Relaxed structures: P63/mmc Tc(0001) on Immm K2PtS2(011)

13 cells of Tc(0001) on 4 of K2PtS2(011), with [5-4-10] along [100]; the film is strained by +4.7% and −4.2% in the plane and +0.1% along its normal. The learned potential PET-MAD placed the film on the substrate, for up to three pairs of terminations. DFT then relaxed up to 6 Å on each side of the interface, with the rest of the substrate held and the rest of the film rigid, and the same atoms of each slab alone.

The interface (K32Pt16S32Tc78), relaxed in r2SCAN+rVV10:
158
Lattice="7.2203 0 0 -3.6101 11.6803 0 0 0 48" pbc="T T F"
K -0.001 1.288 7.425
K 3.609 1.288 7.425
K -1.806 7.128 7.425
K 1.804 7.128 7.425
S 1.801 3.858 7.791
S 5.412 3.858 7.791
S -0.004 9.698 7.791
S 3.606 9.698 7.791
Pt -0.005 4.74 9.036
Pt 3.605 4.74 9.036
Pt -1.81 10.58 9.036
Pt 1.8 10.58 9.036
S 1.801 5.673 10.261
S 5.411 5.673 10.261
S -0.004 11.513 10.261
S 3.606 11.513 10.261
K 1.804 2.476 10.793
K 5.414 2.476 10.793
K -0.001 8.316 10.793
K 3.609 8.316 10.793
K 0 5.433 12.913
K 3.61 5.433 12.913
K -1.805 11.274 12.913
K 1.805 11.274 12.913
S 0 2.225 13.419
S 3.61 2.225 13.419
S -1.805 8.065 13.419
S 1.805 8.065 13.419
Pt 1.805 3.152 14.642
Pt 5.415 3.152 14.642
Pt 0 8.993 14.642
Pt 3.61 8.993 14.642
S 0 4.08 15.866
S 3.61 4.08 15.866
S -1.805 9.92 15.866
S 1.805 9.92 15.866
K 0 0.871 16.372
K 3.61 0.871 16.372
K -1.805 6.712 16.372
K 1.805 6.712 16.372
K 1.805 3.857 18.536
K 5.415 3.857 18.536
K 0 9.697 18.536
K 3.61 9.697 18.536
S 1.805 0.648 19.042
S 5.415 0.648 19.042
S 0 6.489 19.042
S 3.61 6.489 19.042
Pt 0 1.576 20.266
Pt 3.61 1.576 20.266
Pt -1.805 7.416 20.266
Pt 1.805 7.416 20.266
S 1.805 2.504 21.489
S 5.415 2.504 21.489
S 0 8.344 21.489
S 3.61 8.344 21.489
K 0 5.135 21.995
K 3.61 5.135 21.995
K -1.805 10.975 21.995
K 1.805 10.975 21.995
K -0.008 2.151 24.039
K -1.776 8.002 24.036
K 3.583 2.255 24.127
K 1.795 8.059 24.084
S 3.634 10.726 24.622
S 0.088 10.851 24.556
S 1.609 5.041 24.752
S 5.354 4.956 24.78
Pt -1.756 11.426 25.987
Pt 1.869 11.324 26.116
Pt 3.495 5.619 26.169
Pt -0.13 5.7 26.293
K 3.675 8.663 26.888
K 5.612 2.831 27.009
K 1.851 2.995 27.064
K -0.108 8.913 27.063
S 3.63 0.474 27.381
S 1.733 6.432 27.691
S -3.458 11.574 27.663
S 5.193 6.014 27.787
Tc 3.071 0.119 29.736
Tc 2.049 8.032 29.737
Tc -2.863 10.01 29.712
Tc 0.432 0.99 29.753
Tc 4.928 4.587 29.762
Tc 2.386 5.375 29.78
Tc -0.062 6.344 29.78
Tc 4.674 7.312 29.806
Tc 1.845 10.78 29.819
Tc 0.145 3.61 29.922
Tc 5.173 1.879 29.958
Tc 2.681 2.755 29.965
Tc -0.417 9.097 29.972
Tc -1.648 5.996 31.848
Tc 3.059 6.853 31.813
Tc 2.796 9.554 31.806
Tc -2.181 11.378 31.786
Tc 6.174 0.577 31.894
Tc 3.628 1.454 31.927
Tc 1.121 2.374 31.941
Tc 5.847 3.301 31.935
Tc 3.382 4.194 31.947
Tc 0.879 5.117 31.859
Tc 0.582 7.77 31.874
Tc -1.954 8.686 31.928
Tc 0.325 10.5 31.904
Tc 2.91 0.127 34.147
Tc 0.426 1.025 34.15
Tc 5.141 1.919 34.141
Tc 2.643 2.837 34.147
Tc 2.359 5.533 34.143
Tc -0.144 6.421 34.134
Tc 4.581 7.318 34.121
Tc 2.094 8.22 34.126
Tc -0.414 9.11 34.148
Tc -2.913 10.027 34.125
Tc 1.809 10.898 34.139
Tc 0.146 3.74 34.15
Tc 4.871 4.633 34.161
Tc 6.091 0.631 36.258
Tc 3.592 1.529 36.258
Tc 1.093 2.428 36.258
Tc 5.814 3.326 36.258
Tc 3.314 4.224 36.258
Tc 0.815 5.123 36.258
Tc -1.684 6.021 36.258
Tc 3.037 6.92 36.258
Tc 0.537 7.818 36.258
Tc -1.962 8.717 36.258
Tc 2.759 9.615 36.258
Tc 0.26 10.514 36.258
Tc -2.24 11.412 36.258
Tc 2.909 0.103 38.459
Tc 0.41 1.002 38.459
Tc 5.131 1.9 38.459
Tc 2.631 2.799 38.459
Tc 0.132 3.697 38.459
Tc 4.853 4.596 38.459
Tc 2.354 5.494 38.459
Tc -0.146 6.393 38.459
Tc 4.575 7.291 38.459
Tc 2.076 8.19 38.459
Tc -0.423 9.088 38.459
Tc -2.923 9.986 38.459
Tc 1.798 10.885 38.459
Tc 6.119 0.597 40.559
Tc 3.62 1.496 40.559
Tc 1.121 2.394 40.559
Tc 5.841 3.293 40.559
Tc 3.342 4.191 40.559
Tc 0.843 5.09 40.559
Tc -1.656 5.988 40.559
Tc 3.064 6.887 40.559
Tc 0.565 7.785 40.559
Tc -1.934 8.684 40.559
Tc 2.787 9.582 40.559
Tc 0.287 10.481 40.559
Tc -2.212 11.379 40.559

The strained slab of P63/mmc Tc(0001) alone (Tc78), relaxed in r2SCAN+rVV10:
78
Lattice="7.2203 0 0 -3.6101 11.6803 0 0 0 24" pbc="T T F"
Tc 0.488 0.891 6.675
Tc 5.209 1.79 6.675
Tc 2.709 2.688 6.675
Tc 0.21 3.587 6.675
Tc 4.931 4.485 6.675
Tc 2.432 5.384 6.675
Tc -0.068 6.282 6.675
Tc 4.653 7.181 6.675
Tc 2.154 8.079 6.675
Tc -0.345 8.978 6.675
Tc -2.845 9.876 6.675
Tc 1.876 10.775 6.675
Tc -0.623 11.673 6.675
Tc 6.166 0.549 8.711
Tc 3.666 1.448 8.711
Tc 1.167 2.346 8.711
Tc 5.888 3.245 8.711
Tc 3.389 4.143 8.711
Tc 0.889 5.042 8.711
Tc -1.61 5.94 8.711
Tc 3.111 6.838 8.711
Tc 0.612 7.737 8.711
Tc -1.888 8.636 8.711
Tc 2.833 9.534 8.711
Tc 0.334 10.432 8.711
Tc -2.165 11.331 8.711
Tc 2.956 0.062 10.967
Tc 0.456 0.961 10.967
Tc 5.177 1.859 10.967
Tc 2.678 2.758 10.967
Tc 0.179 3.656 10.967
Tc 4.9 4.555 10.967
Tc 2.4 5.453 10.967
Tc -0.099 6.352 10.967
Tc 4.622 7.25 10.967
Tc 2.123 8.149 10.967
Tc -0.377 9.047 10.967
Tc -2.876 9.945 10.967
Tc 1.845 10.844 10.967
Tc 6.12 0.573 13.08
Tc 3.621 1.471 13.08
Tc 1.122 2.369 13.08
Tc 5.843 3.268 13.08
Tc 3.343 4.166 13.08
Tc 0.844 5.065 13.08
Tc -1.655 5.963 13.08
Tc 3.066 6.862 13.08
Tc 0.566 7.76 13.08
Tc -1.933 8.659 13.08
Tc 2.788 9.557 13.08
Tc 0.289 10.456 13.08
Tc -2.211 11.354 13.08
Tc 2.938 0.045 15.281
Tc 0.439 0.944 15.281
Tc 5.16 1.842 15.281
Tc 2.66 2.74 15.281
Tc 0.161 3.639 15.281
Tc 4.882 4.537 15.281
Tc 2.383 5.436 15.281
Tc -0.117 6.334 15.281
Tc 4.604 7.233 15.281
Tc 2.105 8.131 15.281
Tc -0.394 9.03 15.281
Tc -2.894 9.928 15.281
Tc 1.827 10.827 15.281
Tc 6.148 0.539 17.38
Tc 3.649 1.438 17.38
Tc 1.149 2.336 17.38
Tc 5.87 3.235 17.38
Tc 3.371 4.133 17.38
Tc 0.872 5.032 17.38
Tc -1.627 5.93 17.38
Tc 3.093 6.829 17.38
Tc 0.594 7.727 17.38
Tc -1.905 8.626 17.38
Tc 2.816 9.524 17.38
Tc 0.316 10.422 17.38
Tc -2.183 11.321 17.38
